Relaxed structures from a DFT study of Ta(CH3O)2(NH3) adsorbed on N-terminated ε-TaN(10-11)

They can include metastable forms and reference structures, such as a clean host or a free molecule. Learned potentials proposed many of the starting structures, and made any amorphous part.

A slab (C2H9N49O2Ta49), relaxed in rev-vdW-DF2 with the first 56 atoms held:
111
Lattice="10.7408 0 0 0 10.4199 0 0 0 27.5" pbc="T T F"
N 3.712 1.023 6
N 9.083 3.628 6
N 3.712 6.233 6
N 9.083 8.838 6
Ta 5.541 0 6.553
Ta 0.17 2.605 6.553
Ta 5.541 5.21 6.553
Ta 0.17 7.815 6.553
Ta 2.224 0 6.961
N 7.594 0.559 6.961
Ta 7.594 2.605 6.961
N 2.224 3.164 6.961
Ta 2.224 5.21 6.961
N 7.594 5.769 6.961
Ta 7.594 7.815 6.961
N 2.224 8.374 6.961
Ta 9.648 0 7.369
Ta 4.277 2.605 7.369
Ta 9.648 5.21 7.369
Ta 4.277 7.815 7.369
N 0.735 1.023 7.922
N 6.106 3.628 7.922
N 0.735 6.233 7.922
N 6.106 8.838 7.922
N 5.292 1.023 8.447
N 10.662 3.628 8.447
N 5.292 6.233 8.447
N 10.662 8.838 8.447
Ta 7.12 0 9
Ta 1.75 2.605 9
Ta 7.12 5.21 9
Ta 1.75 7.815 9
Ta 3.803 0 9.408
N 9.174 0.559 9.408
Ta 9.174 2.605 9.408
N 3.803 3.164 9.408
Ta 3.803 5.21 9.408
N 9.174 5.769 9.408
Ta 9.174 7.815 9.408
N 3.803 8.374 9.408
Ta 0.486 0 9.816
Ta 5.857 2.605 9.816
Ta 0.486 5.21 9.816
Ta 5.857 7.815 9.816
N 2.315 1.023 10.369
N 7.685 3.628 10.369
N 2.315 6.233 10.369
N 7.685 8.838 10.369
N 6.872 1.023 10.894
N 1.501 3.628 10.894
N 6.872 6.233 10.894
N 1.501 8.838 10.894
Ta 8.7 0 11.447
Ta 3.33 2.605 11.447
Ta 8.7 5.21 11.447
Ta 3.33 7.815 11.447
N 0.008 0.551 11.847
N 5.391 3.167 11.837
Ta 0.026 7.791 11.849
Ta 0.015 2.593 11.855
Ta 5.388 5.201 11.854
N 0.012 5.751 11.86
N 5.385 8.374 11.858
Ta 5.391 10.416 11.86
Ta 7.443 2.594 12.284
Ta 2.067 5.217 12.268
Ta 7.445 7.815 12.264
Ta 2.056 10.412 12.264
N 3.879 1.019 12.783
N 9.264 3.615 12.821
N 3.903 6.237 12.805
N 9.288 8.829 12.786
N 8.431 0.989 13.35
N 3.028 3.617 13.339
N 8.413 6.211 13.328
N 3.049 8.828 13.341
Ta 4.894 2.637 13.878
Ta 10.36 5.204 13.937
Ta 4.969 7.852 13.94
Ta 10.351 10.414 13.923
N 1.625 0.552 14.338
Ta 1.489 2.576 14.262
N 6.96 3.191 14.346
Ta 6.857 5.246 14.262
N 1.638 5.8 14.322
Ta 1.506 7.811 14.274
N 7.024 8.403 14.328
Ta 6.898 10.408 14.274
Ta 3.712 0.054 14.588
Ta 3.733 5.249 14.608
Ta 9.105 7.84 14.593
Ta 9.083 2.572 14.709
N 0.053 3.578 15.15
N 5.393 6.229 15.156
N 0.009 8.778 15.172
N 5.356 1.046 15.302
Ta 6.411 2.458 16.227
O 8.457 2.909 16.669
H 8.572 4.92 17.242
H 4.079 4.452 17.454
C 8.898 3.922 17.587
H 9.996 3.906 17.622
H 6.345 10.343 17.577
H 7.871 0.567 17.686
N 6.871 0.788 17.741
O 5.744 3.275 17.872
C 4.883 4.335 18.214
H 5.436 5.287 18.271
H 8.466 3.714 18.578
H 6.651 1.132 18.684
H 4.406 4.132 19.187

A slab (C2H9N49O2Ta49), relaxed in rev-vdW-DF2 with the first 56 atoms held:
111
Lattice="10.7408 0 0 0 10.4199 0 0 0 27.5" pbc="T T F"
N 3.712 1.023 6
N 9.083 3.628 6
N 3.712 6.233 6
N 9.083 8.838 6
Ta 5.541 0 6.553
Ta 0.17 2.605 6.553
Ta 5.541 5.21 6.553
Ta 0.17 7.815 6.553
Ta 2.224 0 6.961
N 7.594 0.559 6.961
Ta 7.594 2.605 6.961
N 2.224 3.164 6.961
Ta 2.224 5.21 6.961
N 7.594 5.769 6.961
Ta 7.594 7.815 6.961
N 2.224 8.374 6.961
Ta 9.648 0 7.369
Ta 4.277 2.605 7.369
Ta 9.648 5.21 7.369
Ta 4.277 7.815 7.369
N 0.735 1.023 7.922
N 6.106 3.628 7.922
N 0.735 6.233 7.922
N 6.106 8.838 7.922
N 5.292 1.023 8.447
N 10.662 3.628 8.447
N 5.292 6.233 8.447
N 10.662 8.838 8.447
Ta 7.12 0 9
Ta 1.75 2.605 9
Ta 7.12 5.21 9
Ta 1.75 7.815 9
Ta 3.803 0 9.408
N 9.174 0.559 9.408
Ta 9.174 2.605 9.408
N 3.803 3.164 9.408
Ta 3.803 5.21 9.408
N 9.174 5.769 9.408
Ta 9.174 7.815 9.408
N 3.803 8.374 9.408
Ta 0.486 0 9.816
Ta 5.857 2.605 9.816
Ta 0.486 5.21 9.816
Ta 5.857 7.815 9.816
N 2.315 1.023 10.369
N 7.685 3.628 10.369
N 2.315 6.233 10.369
N 7.685 8.838 10.369
N 6.872 1.023 10.894
N 1.501 3.628 10.894
N 6.872 6.233 10.894
N 1.501 8.838 10.894
Ta 8.7 0 11.447
Ta 3.33 2.605 11.447
Ta 8.7 5.21 11.447
Ta 3.33 7.815 11.447
N 0.007 0.55 11.848
N 5.391 3.168 11.844
Ta 0.025 7.791 11.85
Ta 0.014 2.592 11.853
Ta 5.388 5.201 11.85
N 0.011 5.752 11.859
N 5.383 8.372 11.859
Ta 5.393 10.413 11.859
Ta 7.443 2.599 12.289
Ta 2.063 5.215 12.266
Ta 7.443 7.816 12.263
Ta 2.059 10.413 12.263
N 3.889 1.022 12.789
N 9.267 3.618 12.811
N 3.901 6.235 12.805
N 9.285 8.828 12.787
N 3.028 3.617 13.342
N 8.417 6.214 13.32
N 3.047 8.826 13.339
N 8.428 0.988 13.352
Ta 4.902 2.647 13.893
Ta 10.354 5.198 13.938
Ta 4.968 7.84 13.942
Ta 10.351 10.413 13.923
Ta 6.868 5.248 14.242
N 1.628 0.552 14.337
Ta 1.487 2.572 14.261
N 1.629 5.797 14.323
Ta 1.505 7.809 14.275
N 7.02 8.388 14.331
Ta 6.905 10.397 14.285
N 6.973 3.203 14.358
Ta 3.71 0.043 14.581
Ta 3.717 5.249 14.6
Ta 9.102 7.837 14.594
Ta 9.078 2.561 14.701
N 0.046 3.57 15.143
N 5.391 6.208 15.173
N 0.008 8.779 15.169
N 5.373 1.025 15.262
Ta 6.442 2.349 16.29
O 8.508 2.784 16.704
H 5.953 5.163 16.975
N 6.452 4.387 17.44
H 9.218 1.051 17.641
H 7.427 4.687 17.586
H 10.288 2.499 17.703
C 9.246 2.148 17.754
H 5.043 10.116 17.809
O 6.123 1.455 17.951
H 6.024 4.23 18.359
C 5.502 0.355 18.569
H 8.803 2.422 18.726
H 6.246 10.193 19.139
H 4.719 0.702 19.262

A slab (C2H9N49O2Ta49), relaxed in rev-vdW-DF2 with the first 56 atoms held:
111
Lattice="10.7408 0 0 0 10.4199 0 0 0 27.5" pbc="T T F"
N 3.712 1.023 6
N 9.083 3.628 6
N 3.712 6.233 6
N 9.083 8.838 6
Ta 5.541 0 6.553
Ta 0.17 2.605 6.553
Ta 5.541 5.21 6.553
Ta 0.17 7.815 6.553
Ta 2.224 0 6.961
N 7.594 0.559 6.961
Ta 7.594 2.605 6.961
N 2.224 3.164 6.961
Ta 2.224 5.21 6.961
N 7.594 5.769 6.961
Ta 7.594 7.815 6.961
N 2.224 8.374 6.961
Ta 9.648 0 7.369
Ta 4.277 2.605 7.369
Ta 9.648 5.21 7.369
Ta 4.277 7.815 7.369
N 0.735 1.023 7.922
N 6.106 3.628 7.922
N 0.735 6.233 7.922
N 6.106 8.838 7.922
N 5.292 1.023 8.447
N 10.662 3.628 8.447
N 5.292 6.233 8.447
N 10.662 8.838 8.447
Ta 7.12 0 9
Ta 1.75 2.605 9
Ta 7.12 5.21 9
Ta 1.75 7.815 9
Ta 3.803 0 9.408
N 9.174 0.559 9.408
Ta 9.174 2.605 9.408
N 3.803 3.164 9.408
Ta 3.803 5.21 9.408
N 9.174 5.769 9.408
Ta 9.174 7.815 9.408
N 3.803 8.374 9.408
Ta 0.486 0 9.816
Ta 5.857 2.605 9.816
Ta 0.486 5.21 9.816
Ta 5.857 7.815 9.816
N 2.315 1.023 10.369
N 7.685 3.628 10.369
N 2.315 6.233 10.369
N 7.685 8.838 10.369
N 6.872 1.023 10.894
N 1.501 3.628 10.894
N 6.872 6.233 10.894
N 1.501 8.838 10.894
Ta 8.7 0 11.447
Ta 3.33 2.605 11.447
Ta 8.7 5.21 11.447
Ta 3.33 7.815 11.447
N 0.018 0.57 11.812
Ta 5.378 10.415 11.842
Ta 0.014 2.604 11.854
N 5.387 3.157 11.86
Ta 5.391 5.197 11.852
N 0.013 5.767 11.87
Ta 0.019 7.808 11.865
N 5.38 8.376 11.853
Ta 7.452 2.62 12.275
Ta 2.067 5.215 12.267
Ta 7.441 7.806 12.26
Ta 2.071 10.407 12.265
N 3.907 1.022 12.799
N 9.269 3.633 12.817
N 3.901 6.23 12.789
N 9.269 8.831 12.814
N 8.419 1.015 13.313
N 3.053 3.615 13.331
N 8.42 6.207 13.36
N 3.018 8.791 13.354
Ta 10.341 0.008 13.861
Ta 4.988 2.61 13.943
Ta 10.355 5.204 13.947
Ta 4.951 7.831 13.917
Ta 1.516 2.59 14.236
N 1.628 0.573 14.308
N 7.011 3.196 14.329
Ta 6.856 5.205 14.271
N 1.628 5.838 14.322
Ta 1.436 7.852 14.321
N 6.961 8.388 14.267
Ta 6.927 10.392 14.321
Ta 3.755 0.015 14.607
Ta 3.721 5.245 14.594
Ta 9.083 2.531 14.693
Ta 9.019 7.82 14.664
N 0.043 3.543 15.141
N 5.392 0.965 15.171
N 5.364 6.194 15.165
N 10.705 8.897 15.34
Ta 9.326 10.24 16.353
H 1.271 0.355 16.581
O 8.867 1.889 16.722
O 8.528 8.395 16.677
H 6.478 8.013 16.834
H 6.811 1.932 17.135
N 0.513 0.652 17.223
H 0.493 1.682 17.238
C 7.376 8.054 17.466
C 7.766 2.28 17.564
H 7.756 3.379 17.644
H 7.554 7.066 17.918
H 0.748 0.32 18.164
H 7.245 8.809 18.26
H 7.903 1.852 18.571

A slab (C2H9N49O2Ta49), relaxed in rev-vdW-DF2 with the first 56 atoms held:
111
Lattice="10.7408 0 0 0 10.4199 0 0 0 27.5" pbc="T T F"
N 3.712 1.023 6
N 9.083 3.628 6
N 3.712 6.233 6
N 9.083 8.838 6
Ta 5.541 0 6.553
Ta 0.17 2.605 6.553
Ta 5.541 5.21 6.553
Ta 0.17 7.815 6.553
Ta 2.224 0 6.961
N 7.594 0.559 6.961
Ta 7.594 2.605 6.961
N 2.224 3.164 6.961
Ta 2.224 5.21 6.961
N 7.594 5.769 6.961
Ta 7.594 7.815 6.961
N 2.224 8.374 6.961
Ta 9.648 0 7.369
Ta 4.277 2.605 7.369
Ta 9.648 5.21 7.369
Ta 4.277 7.815 7.369
N 0.735 1.023 7.922
N 6.106 3.628 7.922
N 0.735 6.233 7.922
N 6.106 8.838 7.922
N 5.292 1.023 8.447
N 10.662 3.628 8.447
N 5.292 6.233 8.447
N 10.662 8.838 8.447
Ta 7.12 0 9
Ta 1.75 2.605 9
Ta 7.12 5.21 9
Ta 1.75 7.815 9
Ta 3.803 0 9.408
N 9.174 0.559 9.408
Ta 9.174 2.605 9.408
N 3.803 3.164 9.408
Ta 3.803 5.21 9.408
N 9.174 5.769 9.408
Ta 9.174 7.815 9.408
N 3.803 8.374 9.408
Ta 0.486 0 9.816
Ta 5.857 2.605 9.816
Ta 0.486 5.21 9.816
Ta 5.857 7.815 9.816
N 2.315 1.023 10.369
N 7.685 3.628 10.369
N 2.315 6.233 10.369
N 7.685 8.838 10.369
N 6.872 1.023 10.894
N 1.501 3.628 10.894
N 6.872 6.233 10.894
N 1.501 8.838 10.894
Ta 8.7 0 11.447
Ta 3.33 2.605 11.447
Ta 8.7 5.21 11.447
Ta 3.33 7.815 11.447
N 0.008 0.55 11.848
N 5.391 3.17 11.842
Ta 5.386 5.203 11.849
Ta 0.025 7.791 11.85
Ta 0.013 2.592 11.855
N 0.011 5.751 11.86
N 5.383 8.371 11.86
Ta 5.394 10.412 11.859
Ta 7.442 2.599 12.287
Ta 2.062 5.215 12.266
Ta 7.443 7.816 12.264
Ta 2.06 10.413 12.265
N 3.891 1.02 12.789
N 9.265 3.615 12.817
N 3.9 6.236 12.804
N 9.286 8.828 12.788
N 3.025 3.615 13.341
N 8.419 6.215 13.316
N 3.05 8.828 13.342
N 8.43 0.988 13.354
Ta 4.897 2.647 13.888
Ta 10.35 5.196 13.939
Ta 4.969 7.838 13.943
Ta 10.354 10.41 13.921
Ta 6.873 5.25 14.243
N 1.629 0.554 14.339
Ta 1.485 2.574 14.264
N 6.958 3.213 14.336
N 1.627 5.794 14.322
Ta 1.508 7.807 14.274
N 7.021 8.387 14.332
Ta 6.909 10.396 14.28
Ta 3.717 0.047 14.583
Ta 3.716 5.249 14.599
Ta 9.103 7.836 14.596
Ta 9.066 2.565 14.715
N 0.041 3.569 15.15
N 5.391 6.204 15.177
N 0.01 8.775 15.167
N 5.394 1.033 15.258
Ta 6.43 2.39 16.289
O 8.508 2.785 16.694
H 5.876 5.159 16.919
N 6.191 4.366 17.51
H 9.135 4.621 17.485
C 9.163 3.539 17.714
H 5.103 10.081 17.714
H 10.218 3.237 17.752
O 6.114 1.453 17.928
H 7.017 4.68 18.031
H 5.45 4.175 18.192
C 5.553 0.297 18.498
H 8.685 3.326 18.685
H 6.332 10.137 19.02
H 4.771 0.573 19.226

A slab (C2H9N49O2Ta49), relaxed in rev-vdW-DF2 with the first 56 atoms held:
111
Lattice="10.7408 0 0 0 10.4199 0 0 0 27.5" pbc="T T F"
N 3.712 1.023 6
N 9.083 3.628 6
N 3.712 6.233 6
N 9.083 8.838 6
Ta 5.541 0 6.553
Ta 0.17 2.605 6.553
Ta 5.541 5.21 6.553
Ta 0.17 7.815 6.553
Ta 2.224 0 6.961
N 7.594 0.559 6.961
Ta 7.594 2.605 6.961
N 2.224 3.164 6.961
Ta 2.224 5.21 6.961
N 7.594 5.769 6.961
Ta 7.594 7.815 6.961
N 2.224 8.374 6.961
Ta 9.648 0 7.369
Ta 4.277 2.605 7.369
Ta 9.648 5.21 7.369
Ta 4.277 7.815 7.369
N 0.735 1.023 7.922
N 6.106 3.628 7.922
N 0.735 6.233 7.922
N 6.106 8.838 7.922
N 5.292 1.023 8.447
N 10.662 3.628 8.447
N 5.292 6.233 8.447
N 10.662 8.838 8.447
Ta 7.12 0 9
Ta 1.75 2.605 9
Ta 7.12 5.21 9
Ta 1.75 7.815 9
Ta 3.803 0 9.408
N 9.174 0.559 9.408
Ta 9.174 2.605 9.408
N 3.803 3.164 9.408
Ta 3.803 5.21 9.408
N 9.174 5.769 9.408
Ta 9.174 7.815 9.408
N 3.803 8.374 9.408
Ta 0.486 0 9.816
Ta 5.857 2.605 9.816
Ta 0.486 5.21 9.816
Ta 5.857 7.815 9.816
N 2.315 1.023 10.369
N 7.685 3.628 10.369
N 2.315 6.233 10.369
N 7.685 8.838 10.369
N 6.872 1.023 10.894
N 1.501 3.628 10.894
N 6.872 6.233 10.894
N 1.501 8.838 10.894
Ta 8.7 0 11.447
Ta 3.33 2.605 11.447
Ta 8.7 5.21 11.447
Ta 3.33 7.815 11.447
N 0.008 0.552 11.847
N 5.391 3.167 11.837
Ta 0.026 7.791 11.849
Ta 0.015 2.593 11.855
Ta 5.388 5.201 11.854
N 0.012 5.751 11.86
N 5.385 8.374 11.858
Ta 5.391 10.416 11.86
Ta 7.443 2.594 12.284
Ta 2.067 5.217 12.268
Ta 7.445 7.815 12.264
Ta 2.056 10.412 12.264
N 3.879 1.019 12.783
N 9.264 3.615 12.821
N 3.903 6.237 12.805
N 9.288 8.829 12.786
N 8.431 0.989 13.35
N 3.028 3.617 13.339
N 8.413 6.211 13.328
N 3.049 8.828 13.341
Ta 4.894 2.637 13.878
Ta 10.36 5.204 13.937
Ta 4.969 7.852 13.94
Ta 10.351 10.414 13.923
N 1.625 0.552 14.338
Ta 1.49 2.576 14.262
N 6.96 3.191 14.345
Ta 6.857 5.246 14.262
N 1.637 5.8 14.322
Ta 1.506 7.811 14.274
N 7.024 8.403 14.328
Ta 6.898 10.408 14.274
Ta 3.712 0.054 14.588
Ta 3.733 5.249 14.608
Ta 9.106 7.84 14.593
Ta 9.083 2.572 14.709
N 0.053 3.578 15.15
N 5.393 6.229 15.155
N 0.009 8.777 15.172
N 5.356 1.046 15.302
Ta 6.411 2.459 16.226
O 8.457 2.907 16.669
H 8.579 4.916 17.246
H 4.096 4.475 17.439
C 8.901 3.917 17.59
H 9.999 3.896 17.627
H 6.34 10.346 17.577
H 7.866 0.568 17.688
N 6.867 0.79 17.742
O 5.745 3.281 17.869
C 4.89 4.348 18.206
H 5.451 5.295 18.273
H 8.467 3.708 18.58
H 6.647 1.135 18.684
H 4.401 4.145 19.174
